Relaxed surfaces of Na2Mn8Ca6Si15BH3O45 (P1)

Miller indices refer to the conventional cell with roughly a = 10.0 Å, b = 10.6 Å, c = 10.6 Å, alpha = 59.7°, beta = 105.2°, gamma = 97.8°. A slab's termination, or an adsorbate's site, needn't be the most stable one. Unless it was free, the lattice is the bulk crystal's, which may come from another functional.

A (1-10) slab (2 B, 12 Ca, 6 H, 16 Mn, 4 Na, 90 O and 30 Si atoms), relaxed in r2SCAN+U with the first 66 atoms held:
160
Lattice="10.6161 0 0 -2.6734 13.156 0 0 0 27.8813" pbc="T T F"
O 2.339 2.045 11.478
O 7.681 2.068 11.508
O -1.721 8.609 11.497
O 3.597 8.696 11.587
O 4.975 2.273 11.701
O 0.929 8.743 11.664
O -0.298 2.266 11.751
O 6.295 8.884 11.795
Ca 2.846 11.064 11.889
Ca 1.322 4.391 12.022
Ca 7.977 10.981 11.994
Na 6.772 4.394 12.139
O 6.233 0.039 12.518
O 2.296 6.533 12.471
O -1.701 13.145 12.539
Si 3.575 2.276 12.612
Si 8.888 2.337 12.637
O 7.46 6.596 12.553
Si -0.463 8.868 12.588
Si 4.875 8.912 12.653
O 3.312 3.775 13.104
O -0.692 10.371 13.079
O 8.654 3.768 13.249
O 4.644 10.387 13.209
Mn 0.195 12.238 13.164
Mn 9.293 5.741 13.261
Mn 5.367 12.368 13.34
Mn 3.979 5.715 13.502
O 3.542 1.068 13.669
O 8.896 1.164 13.74
O 4.83 7.724 13.74
O -0.467 7.758 13.746
O 0.571 4.996 14.149
O 1.97 11.403 14.135
O 5.795 4.955 14.173
O 7.268 11.584 14.172
Mn 0.105 0.479 14.51
Mn 6.662 6.939 14.548
Mn 1.358 7.042 14.556
O 2.167 9.03 14.638
Mn 5.301 0.318 14.665
O 0.893 2.362 14.658
O 7.469 8.931 14.741
O 6.061 2.302 14.784
B 2.394 10.334 14.878
Si 0.57 3.806 15.23
Si 5.819 3.794 15.273
O 8.487 6.075 15.321
Si 7.193 10.405 15.256
O 3.149 6.136 15.397
H -0.765 12.56 15.383
O 4.549 12.747 15.36
Na 2.9 1.951 15.792
Ca 8.038 1.696 15.867
Ca -1.361 8.131 15.951
Ca 3.976 8.269 15.951
O 9.744 3.792 16.095
O 3.214 10.566 16.057
O 4.419 3.894 16.189
O 5.811 10.465 16.154
O 7.096 4.032 16.36
O 1.732 4.119 16.413
Si 8.513 4.9 16.405
H 0.316 10.623 16.355
O 8.417 10.662 16.411
Si 4.515 11.522 16.396
O 2.439 5.399 7.54
O -1.958 11.861 7.532
O 3.406 11.925 7.527
O 7.472 5.082 7.669
Mn 1.441 0.502 8.005
Mn 6.825 0.581 7.982
Mn 2.891 7.256 8.01
O 3.56 9.143 8.012
O 2.229 2.593 8.055
O 7.585 2.629 8.065
O 8.715 9.084 8.135
B 7.923 3.955 8.218
Mn 8.086 6.947 8.159
Si 2.213 4.147 8.495
Si -2.066 10.644 8.535
Si 3.32 10.676 8.492
H 4.801 6.286 8.744
O 0.561 12.984 8.724
O -0.615 6.514 8.773
O 5.888 13.02 8.773
O 8.988 4.094 9.257
Na 5.564 8.85 9.346
O 1.84 10.64 9.334
Ca 0.001 8.547 9.416
Ca 3.906 1.784 9.504
O 0.943 4.376 9.535
O 7.157 10.735 9.486
Ca 9.199 1.84 9.552
O 3.561 4.183 9.582
Si -0.495 5.213 9.702
O -0.772 10.825 9.674
O 4.486 10.916 9.73
Si 0.632 11.736 9.717
H 6.046 4.448 9.825
Si 4.799 5.235 9.802
Si 5.908 11.81 9.812
O 0.633 0.754 9.912
O 5.975 0.833 9.887
O 7.101 7.25 9.946
O 2.068 7.349 9.871
H 4.659 5.904 11.131
O 0.944 12.171 11.233
O -0.516 5.527 11.276
O 6.16 12.24 11.338
Si 0.925 1.149 11.422
Si 6.245 1.205 11.416
Si 2.255 7.739 11.407
Si 7.455 7.723 11.424
O 9.992 0.488 16.451
Si 3.165 4.97 16.516
O 5.863 7.104 16.496
O 0.632 7.206 16.51
Si -0.831 11.561 16.497
O 4.368 0.395 16.553
H -0.702 12.255 17.795
O 8.85 5.336 17.899
O 4.648 11.835 17.941
Si 10.093 0.821 18.019
O 3.468 5.351 18.021
Si 6.113 7.411 18.045
Si 4.662 0.809 18.077
Si 0.843 7.522 18.073
Na 1.907 10.716 18.146
O 6.08 1.747 18.162
O 2.247 8.418 18.236
O 7.494 8.383 18.168
O 0.777 1.834 18.279
O 8.754 1.782 18.303
Ca 0.182 4.177 18.381
O -0.466 8.531 18.384
O 3.508 1.956 18.514
Ca 5.356 4.056 18.483
O 4.899 8.49 18.455
Ca 6.523 10.616 18.55
O 7.497 12.654 18.928
O 6.176 6.119 18.977
O 0.853 6.228 19.014
O 2.007 12.729 19.079
Si 7.377 1.9 19.279
Si 8.762 8.559 19.324
Si 2.076 1.976 19.384
Si 3.489 8.559 19.421
O 7.27 3.465 19.704
Mn 7.951 5.52 19.77
O -2.057 10.122 19.763
O 1.903 3.52 19.861
Mn 2.579 5.566 19.9
O 3.453 10.082 19.911
Mn 3.771 12.111 19.888
Mn -1.487 12.084 20.023
O 1.948 0.696 20.326
O 7.296 0.709 20.31
O 8.645 7.334 20.311
O 3.376 7.312 20.386

A (010) slab (2 B, 12 Ca, 6 H, 16 Mn, 4 Na, 90 O and 30 Si atoms), relaxed in r2SCAN+U with the first 88 atoms held:
160
Lattice="9.9295 0 0 2.9267 10.2047 0 0 0 33.2834" pbc="T T F"
O 9.46 3.195 12.008
O 10.785 8.33 12.014
O 3.894 9.091 12.008
O 2.51 4.018 12.051
O 5.254 5.752 12.098
O 8.209 6.492 12.1
O 3.719 0.58 12.209
O 6.678 1.439 12.205
Ca 6.069 3.639 12.562
Ca 7.356 8.608 12.581
O 8.869 0.576 13.539
Mn 10.932 3.612 13.53
Si 8.795 6.084 13.524
Si 4.638 6.212 13.485
O 3.093 6.667 13.476
Mn 12.328 8.73 13.453
Si 7.327 1.014 13.602
Si 3.142 1.073 13.608
O 1.613 1.538 13.573
O 10.355 5.683 13.567
O 5.557 7.435 14.145
O 4.103 2.272 14.243
O 7.851 4.878 14.161
O 8.586 7.474 14.442
O 9.34 10.033 14.353
O 4.823 4.849 14.462
O 7.125 2.381 14.567
O 6.289 9.934 14.6
Mn 1.891 6.149 15.132
O 9.618 3.159 15.204
Si 8.08 3.599 15.24
Si 3.895 3.659 15.191
O 2.364 4.123 15.177
Si 9.494 8.609 15.242
Si 5.305 8.716 15.214
O 3.76 9.158 15.166
Mn 10.177 1.091 15.288
O 11.031 8.126 15.306
Na 6.321 6 16.097
Ca 5.131 0.997 16.22
O 4.534 3.224 16.579
O 7.523 4.097 16.641
H 9.91 5.96 16.642
O 5.833 8.228 16.628
O 8.806 8.946 16.641
O 1.78 1.316 16.666
O 8.746 0.674 16.787
O 3.152 6.481 16.765
Na 1.125 3.463 17.031
Ca 2.552 8.723 17.117
O 6.474 1.46 18.046
Mn 6.037 3.584 18.041
Mn 7.254 8.641 18.041
O 3.844 0.473 18.12
Si 2.298 0.925 18.099
Si 9.534 6.179 18.062
Si 8.023 1.051 18.15
O 5.338 5.614 18.238
Si 3.788 6.025 18.16
H 8.084 6.527 18.159
O 10.478 7.331 18.737
O 2.796 4.852 18.818
H 9.775 4.916 18.804
O 4.289 9.91 18.787
O 2.064 2.248 19.099
O 8.817 2.177 19.059
O 3.532 7.384 19.136
O 11.162 9.846 19.058
Si 10.223 8.678 19.746
O 8.664 9.047 19.708
Mn 5.164 0.985 19.763
O 4.541 3.043 19.78
Si 2.993 3.464 19.759
O 6.039 8.086 19.8
Si 4.502 8.573 19.804
O 7.298 3.907 19.86
Mn 6.561 5.965 19.98
B 8.416 3.145 20.068
Ca 10.125 1.009 20.729
Ca 1.763 6.112 20.824
O 9.221 3.149 21.146
O 2.331 3.911 21.14
O 10.824 8.219 21.14
O 3.691 0.572 21.23
O 6.646 1.311 21.232
O 3.873 9.042 21.183
O 5.082 5.604 21.341
O 8.042 6.463 21.337
H 9.497 3.059 7.031
O 3.246 6.033 7.516
Ca 1.764 4.248 7.629
H 9.191 0.677 7.657
O 10.281 5.995 7.671
O 1.894 1.879 7.769
H 7.407 2.315 7.848
Na 11.802 7.747 7.797
Si 8.907 2.09 7.991
Si 2.4 1.049 9.027
Si 3.908 5.957 8.951
Si 9.544 6.323 9.032
O 8.023 6.829 8.989
O 3.924 0.453 9.059
Mn 5.945 3.542 9.112
O 5.427 5.482 9.054
Mn 7.458 8.743 9.188
O 9.253 2.424 9.551
O 4.324 9.999 9.578
O 2.941 4.733 9.653
O 3.641 7.365 9.848
O 10.433 7.494 9.842
O 9.781 4.988 10.02
O 2.233 2.156 10.278
O 7.357 4.019 10.536
Si 8.939 3.699 10.605
Mn 6.72 6.145 10.622
O 6.04 8.216 10.627
Si 4.476 8.646 10.573
O 4.694 3.024 10.699
Si 3.125 3.452 10.73
O 8.883 9.134 10.716
Mn 5.202 0.955 10.852
B 10.021 8.376 10.92
Ca 11.654 6.158 11.625
Ca 0.401 1.101 11.69
Ca 5.842 3.436 21.793
Ca 7.401 8.656 21.771
O 8.774 0.413 22.636
Si 3.143 1.094 22.641
O 1.564 1.525 22.615
Mn 10.836 3.502 22.637
O 10.235 5.507 22.623
Si 7.195 0.822 22.657
Si 8.672 5.933 22.691
Si 4.577 6.169 22.74
O 3.022 6.631 22.697
Mn 12.323 8.635 22.705
O 4.001 2.423 23.137
O 7.747 4.682 23.238
O 5.5 7.456 23.202
O 9.254 9.712 23.164
O 7.037 2.157 23.658
O 6.23 9.976 23.66
O 4.781 4.921 23.838
O 8.491 7.198 23.784
Mn 10.15 0.969 24.176
O 9.52 2.866 24.187
O 2.283 4.181 24.207
Mn 11.573 6.049 24.23
O 10.976 7.946 24.205
Si 7.987 3.384 24.329
Si 5.291 8.741 24.336
O 3.77 9.289 24.258
Si 3.79 3.589 24.384
Si 9.456 8.517 24.373
Ca 6.67 6.056 25.322
O 4.273 2.981 25.72
O 7.504 4.006 25.682
O 5.812 8.087 25.66
O 8.958 9.064 25.73
Na 5.119 0.908 25.963

A (110) slab (2 B, 12 Ca, 6 H, 16 Mn, 4 Na, 90 O and 30 Si atoms), relaxed in r2SCAN+U with the first 63 atoms held:
160
Lattice="10.6161 0 0 2.4678 13.2635 0 0 0 27.9262" pbc="T T F"
O 6.231 11.717 11.526
O 2.375 5.043 11.568
O 7.648 4.993 11.563
Na 5.573 9.094 11.705
O 3.533 11.518 11.723
O 11.481 11.593 11.673
O 5.012 4.781 11.801
O 10.354 4.809 11.776
O 8.831 11.432 11.814
Ca 1.444 2.633 11.957
Ca 10.711 9.18 11.956
Ca 6.723 2.639 12.095
O 2.299 0.448 12.6
O 7.617 0.453 12.565
Si 8.929 4.759 12.639
O 11.569 7.079 12.581
Si 3.602 4.759 12.7
O 6.215 7.012 12.68
Si 2.191 11.373 12.69
Si 7.397 11.39 12.703
O 8.682 3.258 13.118
Mn 9.442 1.293 13.244
O 3.324 3.278 13.196
Mn 2.778 7.878 13.231
O 2.057 9.863 13.185
Mn 4.13 1.29 13.348
O 7.071 9.938 13.256
Mn 7.974 8.04 13.385
O 3.646 5.931 13.808
O 8.907 5.908 13.759
O 12.848 12.497 13.845
O 7.396 12.575 13.779
O 0.617 2.173 14.113
O 9.896 8.767 14.082
O 5.955 2.1 14.176
H 4.582 8.798 14.267
Mn 10.713 6.766 14.549
H 4.623 11.229 14.483
Mn 6.761 0.057 14.602
Mn 1.447 0.299 14.617
O 0.901 4.812 14.717
Mn 5.542 6.595 14.686
O 6.296 4.699 14.763
O 10.025 11.374 14.821
Si 0.628 3.335 15.228
Si 4.516 9.945 15.222
O 3.263 1.003 15.346
O 8.655 0.977 15.306
Si 5.981 3.235 15.303
O 1.999 7.632 15.295
Si 9.861 9.856 15.259
O 7.316 7.603 15.477
Ca 8.192 5.373 15.916
Ca 2.707 5.483 15.994
Ca 11.874 12.142 16.005
Na 6.708 12.259 15.996
O 9.816 3.277 16.082
O 3.148 9.908 16.117
O 4.564 3.228 16.172
O 8.561 9.559 16.23
H 5.663 9.855 16.159
O 1.888 3.064 16.318
O 11.158 9.661 16.326
H 6.432 3.503 7.004
O 2.252 1.839 7.424
O 5.878 8.694 7.376
O 11.363 8.355 7.548
H 7.438 1.443 7.726
Mn 2.899 0.076 7.995
Mn 1.433 6.558 8.08
O 11.59 11.094 8.112
O 5.973 11.38 8.082
Si 7.049 2.829 8.171
O 2.073 4.533 8.194
Mn 6.491 7.093 8.258
Mn 10.978 12.98 8.422
Si 2.064 2.953 8.534
H 8.315 3.515 8.536
Si 5.829 9.833 8.472
Si 11.276 9.558 8.56
O 4.749 0.69 8.707
O 3.303 7.264 8.742
O 8.399 7.38 8.72
O 10.223 0.533 8.932
O 9.832 9.609 9.409
O 4.425 9.667 9.392
Ca 2.865 11.609 9.439
O 6.073 2.85 9.473
O 0.816 2.567 9.569
O 3.426 2.883 9.599
O 7.145 9.584 9.553
Ca 7.717 11.948 9.642
Ca 3.804 5.283 9.656
Na 9.217 5.588 9.733
Si 8.534 8.606 9.742
Si 4.715 1.865 9.792
Si 3.294 8.466 9.807
O 1.869 9.361 9.762
B 10.611 1.429 9.902
O 5.949 6.242 9.977
O 11.32 6.432 9.992
O 9.808 12.896 9.999
O 4.614 13.032 9.955
O 10.286 1.34 11.206
O 4.918 1.424 11.301
O 3.604 7.982 11.291
O 8.713 8.198 11.277
Si 6.245 5.894 11.535
Si 11.553 5.923 11.472
Si 10.089 12.496 11.541
Si 4.809 12.581 11.477
O 7.209 2.963 16.402
Si 1.929 8.77 16.438
Si 8.663 2.111 16.458
Si 3.29 2.156 16.473
O 4.626 6.619 16.479
O 10.007 6.623 16.48
B 7.728 8.408 16.515
O 3.307 12.989 16.456
O 6.125 0.022 16.562
O 7.485 8.274 17.816
O 8.996 1.608 17.905
O 2.229 8.348 17.931
O 3.621 1.734 17.959
Si 10.156 6.244 18.044
Si 4.825 6.254 18.043
Si 3.529 12.762 18.042
Si 8.82 12.859 18.082
O 6.162 5.253 18.205
O 11.511 5.29 18.21
O 4.902 11.785 18.171
O 10.226 11.901 18.161
O 3.526 5.255 18.336
O 8.828 5.263 18.294
O 2.279 11.687 18.426
Ca 5.582 2.85 18.482
Na 10.928 2.872 18.454
Ca 9.331 9.626 18.498
O 7.638 11.734 18.486
Ca 4.01 9.606 18.686
O 1.054 0.779 18.952
O 4.866 7.544 18.986
O 10.145 7.544 18.978
O 6.386 0.838 19.085
Si 7.491 5.121 19.305
Si 6.181 11.709 19.339
Si 11.468 11.707 19.349
Si 2.167 5.105 19.353
O 7.407 3.561 19.732
Mn 6.67 8.113 19.741
Mn 2.705 1.516 19.828
Mn 8.199 1.491 19.795
O 2.15 3.57 19.819
Mn 11.897 8.107 19.825
O 6.02 10.148 19.792
O 11.266 10.153 19.782
O 7.382 6.346 20.298
O 2.058 6.358 20.325
O 11.373 12.937 20.326
O 5.996 12.962 20.277

A (011) slab (2 B, 12 Ca, 6 H, 16 Mn, 4 Na, 90 O and 30 Si atoms), relaxed in r2SCAN+U with the first 82 atoms held:
160
Lattice="9.9295 0 0 1.3635 10.4228 0 0 0 32.7731" pbc="T T F"
O 4.502 0.072 11.861
O 2.81 7.074 11.874
Mn 5.967 1.668 12.208
Si 4.37 6.929 12.215
Si 8.578 6.929 12.336
O 7.949 8.364 12.589
O 7.229 3.258 12.704
Na 0.468 2.441 12.803
O 10.115 6.691 12.76
O 1.997 0.204 12.853
O 4.625 5.396 12.909
O 8.899 0.454 13.023
H 4.056 2.899 13.101
O 7.608 5.771 13.056
Ca 1.579 8.629 13.168
H 2.23 4.502 13.336
O 4.97 7.929 13.29
Si 3.681 4.249 13.593
Mn 6.442 9.464 13.658
Si 7.864 4.26 13.776
O 6.44 0.73 14.004
O 9.414 4.131 14.173
Si 7.971 0.519 14.417
Si 2.227 0.533 14.494
O 1.67 2.001 14.733
Mn 10.637 5.826 14.706
O 3.765 0.29 14.862
O 2.189 7.255 14.923
Ca 5.839 6.637 14.984
H 3.921 4.29 15.057
O 6.873 4.272 15.12
O 9.543 9.443 15.176
O 2.636 9.779 15.237
O 8.61 1.525 15.468
Na 5.202 2.036 15.476
O 7.052 8.502 15.496
O 9.158 6.845 15.678
Mn 10.113 2.981 15.857
Si 8.582 8.309 15.92
Si 2.837 8.274 15.969
O 4.379 8.008 16.322
O 1.445 4.729 16.451
Mn 5.687 9.789 16.714
Si 7.069 4.428 16.79
O 6.407 5.853 17.065
Ca 9.207 0.137 17.246
O 5.856 0.682 17.181
O 8.617 4.243 17.169
B 2.563 4.544 17.219
O 1.923 8.361 17.37
O 6.14 3.263 17.538
O 2.963 3.193 17.58
O 8.802 8.53 17.576
O 0.621 1.961 17.721
O 3.368 5.491 17.734
O 2.892 0.478 17.803
Ca 9.868 6.121 17.764
Si 2.169 1.855 18.129
Mn 4.911 6.944 18.078
Si 6.374 1.749 18.215
O 6.273 8.652 18.528
O 7.92 1.55 18.62
Si 7.818 8.48 18.939
Mn 9.24 3.236 18.964
Si 2.078 8.454 19.046
Ca 4.272 4.094 19.409
O 0.792 4.681 19.386
O 1.389 9.842 19.425
O 8.07 6.926 19.546
O 3.614 8.277 19.5
O 5.438 1.764 19.615
O 1.169 7.205 19.655
O 2.382 1.971 19.802
O 5.606 5.971 19.897
Ca 5.065 10.151 19.85
O 7.767 4.322 20.033
O 8.346 9.484 20.048
Si 7.151 5.759 20.299
Mn 8.404 0.499 20.368
Si 1.379 5.732 20.43
O 9.813 2.155 20.815
O 2.938 5.576 20.802
O 4.584 9.907 7.544
Mn 7.679 4.672 7.998
O 9.197 5.836 8.141
O 1.684 9.477 8.271
B 5.621 9.609 8.276
O 8.111 0.605 8.525
Ca 1.868 0.945 8.471
Ca 2.08 4.801 8.473
O 3.355 2.903 8.57
O 0.551 3.019 8.696
O 3.672 6.61 8.655
O 5.895 8.2 8.71
O 6.107 5.512 8.801
O 5.17 0.037 8.863
O 9.131 8.407 8.902
Si 10.189 9.682 8.929
Si 5.184 6.789 9.115
Mn 6.472 1.533 9.161
Si 9.456 6.855 9.334
O 7.9 3.334 9.515
Mn 2.672 8.185 9.496
O 1.077 6.7 9.756
Si 9.5 3.134 9.944
Si 3.62 2.99 10.144
O 3.72 9.674 10.416
O 5.207 2.813 10.547
Ca 7.188 9.026 10.463
O 3.001 4.39 10.708
O 8.428 6.668 10.675
O 10.567 9.582 10.671
O 5.3 6.834 10.844
O 9.546 1.741 10.867
O 2.744 1.783 10.887
Ca 6.565 4.668 10.944
O 7.099 0.576 11.021
O 9.937 4.249 11.044
Si 8.651 0.511 11.366
Mn 1.473 5.532 11.417
Si 2.941 0.266 11.478
Mn 4.377 7.17 21.126
Si 5.735 1.775 21.249
Si 1.407 1.877 21.153
O 1.705 0.337 21.678
O 7.267 1.628 21.668
Na 8.887 7.915 21.714
O 5.68 8.626 21.699
O 4.733 0.658 21.83
O 10.393 5.769 21.797
O 5.24 3.199 21.898
O 7.384 6.075 21.923
Ca 8.561 3.695 22.11
H 2.693 8.326 22.23
H 10.695 9.749 22.264
O 1.76 2.829 22.46
Si 2.233 9.692 22.589
O 4.871 6.045 22.814
Si 6.199 9.682 22.792
Mn 3.213 4.792 22.861
O 7.801 9.548 23.218
Si 6.408 5.969 23.263
Si 10.598 5.933 23.478
Mn 7.636 0.815 23.622
O 9.331 1.963 23.579
Si 5.547 3.276 23.605
O 6.747 4.385 23.693
O 2.189 6.223 23.833
Si 0.754 2.785 23.921
O 10.157 4.374 23.918
O 9.569 7.067 23.88
H 2.371 9.896 24.044
O 5.23 9.856 24.058
O 5.998 1.87 24.215
O 4.142 3.632 24.252
O 6.656 6.998 24.44
Na 4.249 7.658 24.404
Mn 8.206 8.181 24.744
Ca 3.647 1.481 24.919
O 1.64 2.245 25.089
